Relaxed structures from a DFT study of a Si dangling bond (backed by two N and one O) near the interface of Si2N2O on Si(001)

They can include metastable forms and reference structures, such as a clean host or a free molecule. Learned potentials proposed many of the starting structures, and made any amorphous part.

A reaction's end (H11N51O25Si161), relaxed in HSE06:
248
Lattice="11.5491 0 0 0 11.5491 0 -0.0578 0.2343 28.0609" pbc="T T T"
O 7.362 7.482 0.083
N 11.321 0.248 0.171
N 3.514 3.299 0.395
Si 9.5 3.911 0.745
Si 6.535 11.479 0.666
Si 1.381 0.327 0.894
Si 5.908 7.605 0.866
Si 1.392 7.736 0.865
Si 9.692 0.093 0.982
Si 5.106 3.683 0.959
Si 10.498 7.791 0.991
Si 2.083 3.998 1.149
Si 1.896 9.784 2.017
Si 5.823 1.79 2.124
Si 9.64 5.865 2.099
Si 5.963 9.631 2.087
Si 5.606 5.698 2.208
Si 9.766 9.663 2.242
Si 9.524 2.05 2.258
Si 1.68 2.069 2.421
Si 1.933 5.97 2.356
Si 3.897 9.747 3.366
Si 3.813 1.903 3.492
Si 7.66 5.803 3.463
Si 7.63 1.978 3.605
Si 11.492 5.769 3.603
Si 7.79 9.608 3.559
Si 0.1 9.732 3.606
Si 11.362 2.027 3.744
Si 3.832 5.923 3.691
Si 3.838 3.873 4.867
Si 7.68 3.927 4.907
Si 7.687 7.7 4.914
Si -0.01 7.757 4.917
Si 3.866 7.893 4.912
Si 3.832 11.578 4.884
Si 7.705 11.565 4.911
Si 11.518 0.059 5.008
Si 11.484 3.935 5.048
Si 1.929 0.061 6.294
Si 1.934 3.885 6.27
Si 5.746 3.93 6.251
Si 9.551 3.926 6.341
Si 9.608 7.743 6.297
Si 1.927 7.78 6.272
Si 5.77 7.797 6.298
Si 5.761 11.598 6.254
Si 9.585 11.582 6.333
Si 1.925 1.988 7.649
Si 5.764 2 7.607
Si 1.941 5.819 7.609
Si 5.737 5.836 7.636
Si 9.586 1.984 7.665
Si 9.589 5.834 7.689
Si 1.9 9.691 7.657
Si 5.764 9.716 7.665
Si 9.58 9.667 7.687
Si -0.016 1.993 8.995
Si 3.85 2.016 8.991
Si 7.66 1.999 9.012
Si 0.013 5.794 8.981
Si 3.823 5.811 9.012
Si 7.651 5.828 9.027
Si -0.017 9.684 9.022
Si 3.831 9.71 9.02
Si 7.66 9.715 9.055
Si 0.006 7.715 10.321
Si 3.824 7.749 10.329
Si -0.016 0.088 10.363
Si 3.837 0.121 10.364
Si 7.661 0.113 10.408
Si -0.004 3.893 10.396
Si 3.817 3.898 10.414
Si 7.663 3.896 10.412
Si 7.645 7.759 10.359
Si 9.615 7.724 11.636
Si 9.616 0.102 11.728
Si 1.913 0.16 11.72
Si 5.718 7.722 11.704
Si 1.917 7.754 11.691
Si 5.727 0.126 11.77
Si 1.894 3.893 11.814
Si 5.733 3.877 11.79
Si 9.614 3.889 11.764
Si 1.905 9.738 12.949
Si 9.627 9.651 12.948
Si 5.69 9.674 12.982
Si 5.744 5.815 13.111
Si 1.92 5.869 13.113
Si 9.576 5.857 13.059
Si 9.658 1.977 13.18
Si 1.887 1.991 13.259
Si 5.718 2.007 13.253
Si 7.663 9.54 14.196
Si 3.769 9.696 14.336
Si 0.003 9.824 14.28
Si 11.494 5.995 14.392
Si 7.731 1.936 14.524
Si 3.849 5.803 14.505
Si 7.673 5.775 14.464
Si -0.031 2.035 14.695
Si 3.785 1.981 14.705
Si 7.65 11.361 15.587
Si 3.768 7.806 15.719
Si 7.593 7.751 15.723
Si -0.018 8.001 15.674
Si 0.002 4.191 15.848
Si 7.811 3.888 15.897
Si 3.789 11.436 15.909
Si 11.441 11.486 15.947
Si 3.801 4.003 16.076
Si 9.547 8.228 16.9
Si 5.837 10.685 16.892
Si 1.855 7.872 17.099
Si 5.647 8.174 17.051
Si 5.886 3.662 17.222
Si 9.358 11.113 17.154
Si 9.727 4.425 17.305
Si 1.8 4.651 17.328
Si 1.831 11.098 17.276
O 9.276 1.007 17.977
N 1.696 6.309 18.038
N 1.913 9.446 18.005
N 9.094 9.589 18.043
N 6.072 2.187 18.258
H 10.053 3.359 18.273
Si 9.765 6.585 18.445
O 5.32 7.257 18.413
O 1.503 3.497 18.477
N 1.938 0.648 18.622
N 6.292 4.685 18.617
Si 6.14 0.488 18.725
N 8.257 7.153 19.076
Si 1.738 2.206 19.414
Si 5.494 5.976 19.414
Si 8.84 1.458 19.458
Si 6.629 3.257 19.497
Si 8.291 8.846 19.466
N 11.019 7.045 19.62
N 4.846 11.205 19.614
Si 3.308 0.339 19.745
Si 1.114 6.562 19.688
Si 1.651 9.461 19.712
N 7.499 0.469 19.855
N 8.233 3.012 19.945
H 7.904 6.672 19.897
O 6.807 9.382 19.919
N 3.375 2.052 19.966
N 4.101 5.139 19.994
O 0.068 9.656 20.027
O 10.122 1.174 20.406
N 2.101 7.918 20.367
Si 4.114 3.421 20.656
Si 10.835 8.394 20.697
N 2.494 10.64 20.657
O 5.705 3.126 20.837
N 1.332 5.314 20.784
O 6.258 6.484 20.817
Si 5.515 10.009 20.752
N 0.813 2.484 20.922
N 9.219 8.781 20.928
Si 2.99 5.483 21.239
N 4.72 8.601 21.453
Si 7.519 0.318 21.568
Si 10.843 2.067 21.553
Si 8.432 3.253 21.657
O 10.042 3.491 21.754
Si 1.339 3.894 21.782
Si 3.066 8.148 21.848
N 3.053 3.885 21.868
N 6.054 11.13 21.978
H 7.692 4.42 22.114
Si 5.903 7.451 22.102
O -0.046 8.162 22.157
Si 2.443 10.779 22.342
N 8.732 10.962 22.33
N 8.052 1.754 22.457
N 3.058 6.583 22.52
Si 8.699 9.278 22.479
O 3.659 0.194 22.683
N 7.174 8.47 22.739
O 1.127 11.364 23.024
N 2.596 9.272 23.059
Si 5.176 0.347 23.199
N 10.762 1.405 23.159
Si 9.149 0.714 23.381
N 5.173 2.054 23.375
H 6.043 2.562 23.443
N 0.788 4.227 23.428
N 5.379 6.379 23.454
H 6.78 8.822 23.611
Si 11.107 7.998 23.715
Si 0.795 1.123 23.899
O 7.919 6.038 23.852
N 10.492 6.444 23.902
N 9.764 9.108 23.919
N 2.192 2.138 23.96
Si 3.783 5.94 23.972
Si 3.863 2.604 24.287
N 3.491 4.294 24.413
Si 11.282 5.056 24.404
Si 6.511 5.977 24.615
Si 1.882 3.696 24.691
N 0.945 7.971 24.72
Si 2.217 9.191 24.743
Si 9.181 5.924 24.807
N 5.517 11.395 24.792
N 8.532 11.593 24.886
N 9.834 4.336 25.021
H 2.824 11.748 25.038
H 5.424 10.431 25.083
H 3.395 11.297 25.15
O 6.534 4.497 25.267
Si 9.195 10.049 25.257
N 3.238 6.643 25.444
O 0.474 0.882 25.46
O 3.698 9.093 25.556
N 0.679 5.42 25.843
O 6.428 7.137 25.759
Si 1.552 6.852 25.859
N 1.467 10.12 25.906
N 4.15 2.093 25.964
Si 5.449 1.005 26.057
O 8.07 9.204 26.083
H 0.504 9.949 26.114
N 6.874 1.988 26.158
O 8.906 6.698 26.21
O 10.344 10.554 26.31
Si 8.24 0.984 26.369
N 9.739 1.775 26.364
N 1.673 3.213 26.358
H 1.888 10.893 26.379
Si 9.726 3.462 26.469
Si 10.927 0.55 26.559
Si 6.871 3.649 26.63
Si 7.697 7.719 26.584
Si 3.606 7.851 26.618
Si 2.973 2.421 27.159
Si 0.798 4.36 27.267
N 8.358 3.93 27.401
N 2.024 7.588 27.361
O 5.456 11.674 27.441
O 5.773 4.232 27.617
H 10.014 8.153 27.645
N 10.779 3.976 27.708
O 2.417 0.991 27.786
O 4.709 7.953 27.762
N 8.13 0.279 28.003
